Relaxed structures from a DFT study of an O vacancy near the interface of monoclinic ZrO2(001) on amorphous SiO2

They can include metastable forms and reference structures, such as a clean host or a free molecule. Learned potentials proposed many of the starting structures, and made any amorphous part.

A periodic cell (O355Si78Zr100), relaxed in HSE06:
533
Lattice="11.6852 11.6515 0 -11.4247 11.6515 0 0 0 26.6745" pbc="T T T"
O 0.553 4.129 0.093
O 2.898 8.717 0.129
O -3.532 8.907 0.124
O 8.023 8.908 0.125
O -8.06 11.43 0.108
O 3.494 11.428 0.109
O 0.679 15.778 0.095
O 3.028 20.368 0.13
O -0.944 1.852 0.15
O 1.189 6.816 0.237
O -0.814 13.5 0.151
O 1.317 18.468 0.238
O -5.184 15.843 0.356
O 6.371 15.841 0.357
O 0.601 9.391 0.532
O -8.615 13.96 0.545
O 2.939 13.959 0.544
O 0.73 21.043 0.533
O -1.819 5.357 0.559
O -1.69 17.011 0.558
Zr -5.791 11.496 0.681
Zr 5.764 11.495 0.682
O -3.905 11.934 0.654
O 7.65 11.931 0.66
O -6.089 7.094 0.825
O 5.468 7.093 0.828
Zr 3.547 6.833 1.019
Zr -1.464 9.084 1.005
Zr 3.676 18.484 1.021
Zr -1.334 20.737 1.006
Zr 0.813 2.259 1.276
Zr -3.714 4.521 1.286
Zr 0.942 13.91 1.277
Zr -3.584 16.174 1.286
Zr -2.224 12.45 1.44
Zr 9.333 12.451 1.442
Zr -6.637 14.875 1.429
Zr 4.918 14.874 1.429
Zr 0.144 5.644 1.62
Zr -9.114 10.193 1.585
Zr 2.441 10.192 1.586
Zr 0.273 17.296 1.621
Zr -4.683 8.057 1.696
Zr 6.872 8.058 1.698
O 3.678 4.933 1.805
O -10.205 11.982 1.821
O 1.35 11.981 1.821
O 3.81 16.583 1.807
O -5.633 9.822 1.913
O 5.919 9.82 1.913
O -3.031 14.366 1.855
O 8.523 14.364 1.856
O -0.814 7.424 2.051
O -0.685 19.076 2.051
O -1.353 10.794 2.435
O 10.203 10.794 2.438
O -5.914 13.13 2.395
O 5.641 13.13 2.397
O -3.754 6.225 2.494
O -3.623 17.876 2.496
O 0.918 3.825 2.585
O -8.241 8.456 2.612
O 3.314 8.455 2.612
O 1.048 15.476 2.586
O -2.853 8.737 2.749
O -0.627 1.764 2.787
O 1.744 6.329 2.836
O 8.702 8.738 2.75
O -7.653 11.056 2.821
O 3.902 11.056 2.822
O -0.497 13.415 2.788
O 1.875 17.98 2.834
O -5.056 15.699 2.873
O 6.5 15.698 2.875
O -1.136 5.173 3.264
O 1.261 9.828 3.3
O -3.224 12.222 3.319
O 8.334 12.224 3.325
O -7.861 14.531 3.267
O 3.693 14.529 3.267
O -1.007 16.824 3.264
O 1.392 21.481 3.299
O -5.615 7.656 3.529
O 5.943 7.659 3.534
Zr 2.659 4.66 3.745
Zr -11.197 11.665 3.703
Zr 0.358 11.664 3.703
Zr -4.211 13.973 3.74
Zr 7.343 13.972 3.741
Zr 2.789 16.31 3.745
Zr -1.972 7.04 3.752
Zr -6.665 9.439 3.786
Zr 4.89 9.438 3.788
Zr -1.843 18.691 3.752
Zr -2.809 10.4 4.125
Zr 8.746 10.399 4.127
Zr -7.415 12.725 4.058
Zr 4.139 12.724 4.058
Zr -0.603 3.396 4.196
Zr -5.179 5.751 4.205
Zr 1.795 8.015 4.165
Zr -0.474 15.047 4.197
Zr -5.049 17.4 4.207
Zr 1.926 19.667 4.163
O 4.373 5.432 4.522
O -4.828 10.114 4.5
O 6.726 10.121 4.498
O -9.464 12.446 4.453
O 2.091 12.445 4.457
O 4.503 17.08 4.522
O -2.614 3.065 4.553
O -0.222 7.614 4.611
O -2.484 14.713 4.556
O -0.092 19.265 4.609
O 1.31 3.678 5.144
O -0.931 10.659 5.078
O 10.625 10.659 5.08
O -5.524 12.994 5.069
O 6.029 12.993 5.07
O 1.44 15.329 5.145
O -3.279 5.992 5.152
O -7.887 8.331 5.197
O 3.668 8.332 5.199
O -3.148 17.643 5.155
O -0.294 1.482 5.387
O -2.502 8.451 5.417
O -7.115 10.809 5.39
O 4.439 10.809 5.392
O -0.163 13.134 5.387
O -4.746 15.461 5.431
O 6.809 15.458 5.436
O -2.372 20.102 5.415
O 2.105 6.124 5.453
O 2.234 17.776 5.451
O -7.802 13.727 5.94
O 3.752 13.729 5.941
O 1.508 20.712 5.949
O -0.973 4.434 5.998
O 1.378 9.06 5.951
O -3.203 11.412 5.958
O 8.354 11.403 5.968
O -0.843 16.087 5.997
O -5.548 6.658 6.09
O 6.008 6.65 6.096
Zr 1.616 1.751 6.335
Zr -5.209 11.048 6.341
Zr 6.347 11.045 6.343
Zr 1.742 13.404 6.338
Zr -3.001 4.089 6.397
Zr 3.968 6.407 6.427
Zr -0.603 8.685 6.393
Zr -2.872 15.741 6.402
Zr 4.098 18.058 6.424
Zr -0.472 20.339 6.39
Zr -1.443 12.077 6.744
Zr 10.115 12.077 6.747
Zr 0.783 5.107 6.826
Zr -3.79 7.409 6.826
Zr -8.416 9.737 6.782
Zr 3.138 9.739 6.783
Zr -6.06 14.427 6.752
Zr 5.488 14.425 6.751
Zr 0.909 16.762 6.826
Zr -3.656 19.056 6.827
O -4.763 9.2 7.149
O 6.776 9.19 7.136
O -9.382 11.542 7.084
O 2.171 11.543 7.088
O 4.413 4.576 7.191
O -2.356 13.917 7.189
O 9.187 13.914 7.185
O 4.546 16.226 7.191
O -0.133 6.914 7.286
O -0.001 18.57 7.287
O -0.598 10.374 7.677
O -5.184 12.712 7.694
O 6.376 12.719 7.696
O -0.466 22.022 7.679
O 1.655 3.395 7.756
O -2.923 5.714 7.809
O -7.527 8.031 7.806
O 4.025 8.034 7.81
O 1.779 15.05 7.759
O -2.778 17.361 7.815
O 0.121 1.294 8.001
O -6.713 10.596 7.978
O 4.842 10.598 7.979
O 0.249 12.948 8.004
O -4.343 15.279 8.028
O 7.224 15.303 8.04
O 2.483 5.962 8.085
O -2.107 8.254 8.087
O 2.615 17.611 8.082
O -1.981 19.907 8.082
O 2.014 9.381 8.543
O 2.151 21.031 8.542
O -2.54 11.741 8.556
O 9.032 11.748 8.57
O -7.118 14.108 8.58
O 4.433 14.103 8.579
O -0.32 4.747 8.666
O -4.84 7.093 8.728
O 6.722 7.101 8.729
O -0.2 16.405 8.669
Zr -10.446 11.211 8.929
Zr 1.101 11.214 8.929
Zr 3.352 4.243 9.025
Zr -5.831 8.882 8.992
Zr 5.724 8.875 8.992
Zr -3.445 13.549 8.951
Zr 8.11 13.543 8.952
Zr 3.48 15.895 9.023
Zr -1.24 6.568 9.126
Zr -1.112 18.232 9.125
Zr -6.686 12.261 9.32
Zr 4.866 12.257 9.32
Zr 0.156 2.924 9.42
Zr -2.104 9.929 9.388
Zr 9.46 9.924 9.389
Zr 0.28 14.586 9.424
Zr -4.398 5.253 9.473
Zr 2.5 7.632 9.484
Zr -4.291 16.911 9.479
Zr 2.647 19.275 9.485
O 7.456 9.649 9.736
O -8.693 11.905 9.709
O 2.858 11.901 9.712
O -4.094 9.608 9.779
O -1.841 2.446 9.936
O -1.712 14.116 9.939
O -6.287 16.606 9.922
O 5.277 16.581 9.914
O 0.534 7.166 9.967
O 0.672 18.816 9.964
O -0.227 10.229 10.236
O -0.085 21.886 10.239
O -4.799 12.515 10.294
O 6.76 12.496 10.296
O 2.017 3.204 10.354
O -2.542 5.414 10.441
O -7.11 7.808 10.43
O 4.43 7.795 10.442
O 2.148 14.861 10.355
O -2.444 17.155 10.513
O 0.476 0.994 10.61
O -6.357 10.306 10.564
O 5.188 10.293 10.566
O 0.604 12.648 10.611
O -4.017 14.969 10.57
O 7.528 14.961 10.579
O 2.854 5.62 10.678
O 2.999 17.286 10.676
O -1.775 7.959 10.797
O -1.626 19.649 10.781
O -7.077 13.293 11.106
O 4.48 13.279 11.107
O 2.259 20.569 11.144
O 2.119 8.914 11.151
O -2.521 11.048 11.182
O 9.035 11 11.209
O -0.23 3.906 11.303
O -0.102 15.587 11.299
Zr -2.279 3.655 11.643
O -4.803 6.186 11.587
Zr 7.114 10.515 11.647
Zr -9.087 12.864 11.581
Zr 2.467 12.86 11.583
Zr 4.684 5.986 11.679
Zr -4.435 10.549 11.66
Zr -2.158 15.329 11.651
Zr 4.881 17.617 11.676
Zr 0.106 8.318 11.766
Zr -5.257 13.888 11.826
Zr 6.303 13.858 11.831
Zr 0.264 19.973 11.756
Zr -7.677 9.543 11.936
Zr 3.87 9.535 11.944
Zr -0.728 11.633 11.887
Zr 10.835 11.622 11.888
Zr 1.55 4.617 12.084
Zr 1.699 16.279 12.072
O 7.479 8.721 12.306
O -3.963 8.841 12.432
O -8.508 11.229 12.373
O 3.05 11.226 12.379
Zr -2.902 18.731 12.419
Zr -3.086 7.105 12.464
O -6.399 15.543 12.544
O 5.17 15.516 12.542
O 1.461 6.926 12.61
O 1.615 18.583 12.609
O -0.479 9.916 12.737
O -0.331 21.559 12.742
O 2.562 2.91 12.907
O -4.185 12.347 12.926
O 7.374 12.323 12.929
O -1.74 13.306 12.881
O 9.819 13.286 12.88
O 2.702 14.56 12.901
O -7.535 7.783 13.047
O -2.14 4.98 13.146
O 3.997 7.764 13.052
O -6.061 10.616 13.134
O 5.501 10.595 13.138
O -3.763 14.747 13.089
O 7.802 14.727 13.087
O -10.74 12.27 13.22
O 0.814 12.268 13.22
O -1.982 16.6 13.184
O -0.837 18.736 13.217
O 3.28 5.438 13.332
O -0.995 7.115 13.253
O 3.447 17.103 13.313
Si 2.708 6.931 13.635
O 4.924 13.246 13.649
O -6.63 13.266 13.645
Si -7.401 14.775 13.591
Si 4.162 14.759 13.589
Si 2.869 18.592 13.624
O 0.455 4.822 13.688
Si -3.143 13.374 13.699
Si 8.417 13.353 13.698
O 0.627 16.466 13.693
Si -0.899 5.621 13.99
Si -0.73 17.258 13.992
O 1.581 9.873 14.312
Si -6.376 11.72 14.274
Si 5.181 11.7 14.277
O 1.727 21.533 14.31
O -3.25 18.68 14.409
O -3.4 7.015 14.451
Si -10.733 11.341 14.53
Si 0.817 11.338 14.529
O 2.283 7.455 15.108
O -0.686 11.07 15.122
O 3.929 11.146 15.092
O 10.873 11.067 15.119
O -7.629 11.174 15.094
O -7.483 15.211 15.1
O 4.082 15.21 15.093
O 2.439 19.114 15.1
O -3.229 13.349 15.323
O 8.328 13.334 15.323
O -5.288 11.909 15.438
O 6.265 11.898 15.444
O -1.063 5.401 15.589
Si 1.622 8.856 15.589
O -0.881 17.069 15.595
Si 1.77 20.511 15.582
O -2.486 9.162 15.678
O 9.081 9.155 15.663
O -9.928 12.005 15.788
O 1.633 12 15.782
Si -3.092 19.362 15.848
Si -3.226 7.717 15.878
O 0.091 8.73 16.069
Si -1.1 9.845 16.11
O 0.236 20.377 16.053
Si -0.959 21.488 16.102
Si -8.632 11.194 16.34
Si 2.923 11.182 16.337
Si -4.532 13.041 16.29
Si 7.025 13.032 16.291
O -4.676 7.91 16.541
O 6.882 7.91 16.513
O -5.429 14.387 16.523
O 6.129 14.381 16.521
Si -6.822 15.237 16.558
Si 4.737 15.233 16.555
O 2.511 9.645 16.701
O -9.034 9.651 16.699
O 4.755 5.153 16.899
O 4.888 16.799 16.903
O -2.289 18.554 17.03
Si -1.19 5.864 17.13
O -2.409 6.918 17.055
Si -1.051 17.526 17.133
O -7.928 14.591 17.531
O 3.628 14.583 17.523
O 0.189 6.562 17.605
O -1.215 10.426 17.595
O 10.347 10.411 17.59
O -8.007 11.944 17.611
O 3.553 11.935 17.604
O 0.304 18.251 17.635
O -6.909 7.729 17.718
O 4.655 7.729 17.711
O -4.206 12.403 17.738
O 7.354 12.399 17.74
Si -5.412 8.36 17.888
Si 6.158 8.353 17.87
Si 4.229 6.19 18.031
O 6.375 9.943 17.982
O -5.194 9.951 17.99
Si 4.354 17.838 18.031
O -1.432 4.701 18.275
O 2.648 6.089 18.267
O -1.288 16.356 18.273
O 2.772 17.735 18.254
Si -8.35 13.315 18.408
Si 3.208 13.307 18.401
O 1.638 13.307 18.746
O 1.505 1.667 18.751
Si -4.479 11.17 18.782
Si 7.085 11.161 18.779
Si 1.193 6.432 18.857
Si 1.328 18.092 18.867
Si -1.422 10.713 19.156
Si 10.142 10.703 19.15
O -4.866 7.74 19.296
O 6.707 7.729 19.276
O 5.007 5.715 19.361
O -3.026 10.807 19.425
O 8.539 10.798 19.421
O 5.128 17.369 19.366
O -0.637 12.071 19.526
O 10.925 12.062 19.52
O 1.251 7.806 19.686
O -7.429 13.376 19.715
O 4.132 13.366 19.706
O 1.414 19.458 19.706
Si -0.755 4.408 19.752
O 0.624 5.26 19.816
Si -0.616 16.063 19.753
O 0.761 16.917 19.822
Si 0.387 1.474 19.91
O -5.548 11.512 19.943
O 6.016 11.502 19.942
Si 0.521 13.125 19.908
O -0.394 2.871 20.046
O -0.739 9.528 20.03
O -0.248 14.527 20.045
O -0.596 21.169 20.022
Si 6.186 6.474 20.149
Si -5.38 6.475 20.158
O -4.144 5.483 20.397
O -4.005 17.131 20.395
O -9.727 10.211 20.521
O 1.823 10.202 20.514
Si 0.704 9.018 20.573
Si 0.847 20.672 20.578
Si 4.971 12.448 20.726
Si -6.588 12.458 20.732
O -1.727 4.843 20.975
O -1.59 16.492 20.975
O -10.241 12.644 21.259
O 1.319 12.638 21.255
Si -3.188 5.017 21.612
O -6.041 6.87 21.593
O 5.524 6.874 21.583
Si -9.338 11.331 21.64
Si 2.218 11.322 21.633
O 3.822 11.641 21.579
O -7.735 11.653 21.589
O -5.611 13.422 21.569
O 5.942 13.416 21.566
Si -3.051 16.669 21.612
O 0.552 8.58 22.13
O -6.157 15.912 22.097
O 5.392 15.906 22.099
O 0.685 20.238 22.135
O -3.649 15.257 22.205
O 7.9 15.254 22.201
Si -5.159 14.686 22.443
Si 6.392 14.68 22.441
Si 5.095 5.764 22.681
Si 5.22 17.408 22.688
O -3.063 17.85 22.748
O -3.199 6.195 22.75
O -9.8 10.7 23.083
O 1.758 10.692 23.077
O 3.604 5.887 23.233
O 3.73 17.532 23.239
Si 0.78 9.429 23.488
Si 0.91 21.087 23.493
O -5.48 5.908 23.96
O -0.642 9.93 24.046
O -5.347 14.146 23.967
O 6.206 14.141 23.965
O -5.346 17.568 23.955
Si -4.068 6.654 24.058
Si -3.932 18.31 24.055
O -0.513 21.584 24.051
O -4.316 8.227 24.315
O 7.245 8.232 24.313
O -1.192 12.364 24.442
O 10.364 12.367 24.443
O -0.2 3.008 24.521
O 1.741 4.71 24.458
O -0.077 14.658 24.523
O 1.87 16.351 24.462
O -3.152 10.479 24.567
O 8.402 10.486 24.571
Si 3.252 5.206 24.668
O 1.364 8.499 24.675
O -7.868 13.115 24.68
O 3.687 13.111 24.68
Si 3.379 16.851 24.674
O 1.495 20.154 24.677
O -0.729 5.535 24.853
Si -1.633 10.864 24.891
Si 9.922 10.868 24.894
O -0.597 17.187 24.854
Si -6.587 14.108 24.983
Si 4.968 14.104 24.983
O -7.24 15.576 25.028
O 4.316 15.571 25.034
Si 0.358 4.39 25.159
Si 0.485 16.038 25.161
Si -0.346 1.63 25.307
Si -0.218 13.279 25.306
O -3.299 6.077 25.366
Si -4.165 9.478 25.355
Si 7.392 9.481 25.356
O -3.168 17.731 25.363
O 3.469 6.235 25.839
O -5.494 10.278 25.777
O 6.061 10.278 25.778
O -10.271 12.734 25.756
O 1.283 12.733 25.754
O 3.595 17.881 25.844
Si -1.765 6.257 25.858
Si -1.634 17.91 25.858
O -1.322 7.768 26.099
Si -8.636 12.761 26.067
Si 2.917 12.759 26.068
O -1.191 19.422 26.099
Si 1.4 8.299 26.276
Si 1.53 19.951 26.278
O -6.157 13.511 26.444
O 5.399 13.508 26.445
O -1.497 10.848 26.51
O 10.059 10.852 26.513
